Relaxed structures: Ba4SbBiO

In Ba4SbBiO, one Sb atom in 5 was replaced by S or Te. All runs used one cell of 35 atoms, in which the atoms and the lattice relaxed.

S substituting for Sb in Ba4SbBiO (I4mm), 1 in 5, relaxed in r2SCAN:
{"group": "I4", "cell": {"a": 11.721, "c": 18.737}, "sites": [["Ba", "2a", 0, 0, 0.1656], ["Ba", "2a", 0, 0, 0.7979], ["Ba", "4b", 0, 0.5, 0.4641], ["Ba", "8c", 0.0987, 0.8015, 0.9628], ["Ba", "8c", 0.1, 0.8018, 0.459], ["Ba", "8c", 0.1009, 0.2989, 0.6461], ["Ba", "8c", 0.1025, 0.3088, 0.2995], ["Bi", "2a", 0, 0, 0.5997], ["Bi", "8c", 0.1005, 0.2973, 0.1034], ["O", "2a", 0, 0, 0.9371], ["O", "8c", 0.0995, 0.2996, 0.4392], ["S", "2a", 0, 0, 0.3385], ["Sb", "8c", 0.1017, 0.3013, 0.8281]]}

S substituting for Sb in Ba4SbBiO (I4mm), 1 in 5, relaxed in PBEsol:
{"group": "I4", "cell": {"a": 11.543, "c": 18.505}, "sites": [["Ba", "2a", 0, 0, 0.1668], ["Ba", "2a", 0, 0, 0.7976], ["Ba", "4b", 0, 0.5, 0.4643], ["Ba", "8c", 0.0986, 0.8014, 0.963], ["Ba", "8c", 0.0999, 0.802, 0.459], ["Ba", "8c", 0.1004, 0.2989, 0.6467], ["Ba", "8c", 0.1025, 0.3085, 0.2992], ["Bi", "2a", 0, 0, 0.6], ["Bi", "8c", 0.1007, 0.2972, 0.1035], ["O", "2a", 0, 0, 0.936], ["O", "8c", 0.0996, 0.2999, 0.4379], ["S", "2a", 0, 0, 0.3395], ["Sb", "8c", 0.1015, 0.3011, 0.8286]]}

Te substituting for Sb in Ba4SbBiO (I4mm), 1 in 5, spin-polarized, relaxed in r2SCAN:
{"group": "I4", "cell": {"a": 11.748, "c": 18.882}, "sites": [["Ba", "2a", 0, 0, 0.1439], ["Ba", "2a", 0, 0, 0.7996], ["Ba", "4b", 0, 0.5, 0.4627], ["Ba", "8c", 0.0992, 0.7997, 0.9615], ["Ba", "8c", 0.101, 0.3, 0.6481], ["Ba", "8c", 0.1015, 0.3059, 0.3002], ["Ba", "8c", 0.1016, 0.7981, 0.4637], ["Bi", "2a", 0, 0, 0.6012], ["Bi", "8c", 0.0999, 0.2986, 0.1027], ["O", "2a", 0, 0, 0.9421], ["O", "8c", 0.0986, 0.2984, 0.4395], ["Sb", "8c", 0.1014, 0.3005, 0.8291], ["Te", "2a", 0, 0, 0.3282]]}

Te substituting for Sb in Ba4SbBiO (I4mm), 1 in 5, spin-polarized, relaxed in PBEsol:
{"group": "I4", "cell": {"a": 11.567, "c": 18.645}, "sites": [["Ba", "2a", 0, 0, 0.1451], ["Ba", "2a", 0, 0, 0.7994], ["Ba", "4b", 0, 0.5, 0.4628], ["Ba", "8c", 0.0992, 0.7996, 0.9616], ["Ba", "8c", 0.1007, 0.3001, 0.6486], ["Ba", "8c", 0.1013, 0.3054, 0.2999], ["Ba", "8c", 0.1016, 0.7981, 0.4639], ["Bi", "2a", 0, 0, 0.6016], ["Bi", "8c", 0.1, 0.2984, 0.1029], ["O", "2a", 0, 0, 0.9402], ["O", "8c", 0.0986, 0.2984, 0.4382], ["Sb", "8c", 0.1013, 0.3006, 0.8295], ["Te", "2a", 0, 0, 0.3289]]}
